Relaxed crystal structures

Tl2OsCl6 (I4/mmm), relaxed in r2SCAN+rVV10:
{"group": "I4/mmm", "cell": {"a": 7.013, "c": 9.246}, "sites": [["Tl", "4d", 0, 0.5, 0.25], ["Os", "2a", 0, 0, 0], ["Cl", "4e", 0, 0, 0.2488], ["Cl", "8h", 0.2369, 0.2369, 0]]}

TlMgCl3 (Pnma), relaxed in r2SCAN+rVV10:
{"group": "Pnma", "cell": {"a": 6.964, "b": 9.906, "c": 6.977}, "sites": [["Tl", "4c", 0.018, 0.25, 0.9975], ["Mg", "4b", 0, 0, 0.5], ["Cl", "4c", 0.4995, 0.25, 0.0354], ["Cl", "8d", 0.2748, 0.0178, 0.7253]]}

CsTlCl3 (Fm-3m), relaxed in r2SCAN+rVV10:
{"group": "Fm-3m", "cell": {"a": 11.052}, "sites": [["Cs", "8c", 0.25, 0.25, 0.25], ["Tl", "4a", 0, 0, 0], ["Tl", "4b", 0.5, 0.5, 0.5], ["Cl", "24e", 0.2349, 0, 0]]}

CsTlCl3 (P21/c), relaxed in r2SCAN+rVV10:
{"group": "P2_1/n", "cell": {"a": 7.73, "b": 7.828, "c": 11.086, "beta": 90.15}, "sites": [["Cs", "4e", 0.5108, 0.9557, 0.2505], ["Tl", "2a", 0, 0, 0], ["Tl", "2d", 0, 0, 0.5], ["Cl", "4e", 0.0513, -0.0009, 0.2323], ["Cl", "4e", 0.7273, 0.1913, 0.0288], ["Cl", "4e", 0.1897, 0.273, 0.9762]]}

TlAlCl4 (I41/a), relaxed in r2SCAN+rVV10:
{"group": "I4_1/a", "origin": 2, "cell": {"a": 6.606, "c": 15.577}, "sites": [["Al", "4a", 0, 0.25, 0.125], ["Tl", "4b", 0, 0.25, 0.625], ["Cl", "16f", 0.1264, 0.012, 0.2025]]}

KTlCl2 (P4/mmm), relaxed in r2SCAN+rVV10:
{"group": "P4/mmm", "cell": {"a": 4.46, "c": 6.301}, "sites": [["Tl", "1a", 0, 0, 0], ["K", "1d", 0.5, 0.5, 0.5], ["Cl", "1c", 0.5, 0.5, 0], ["Cl", "1b", 0, 0, 0.5]]}

KTlCl2 (P4/mmm), relaxed in r2SCAN:
{"group": "P4/mmm", "cell": {"a": 4.507, "c": 6.365}, "sites": [["Tl", "1a", 0, 0, 0], ["K", "1d", 0.5, 0.5, 0.5], ["Cl", "1c", 0.5, 0.5, 0], ["Cl", "1b", 0, 0, 0.5]]}
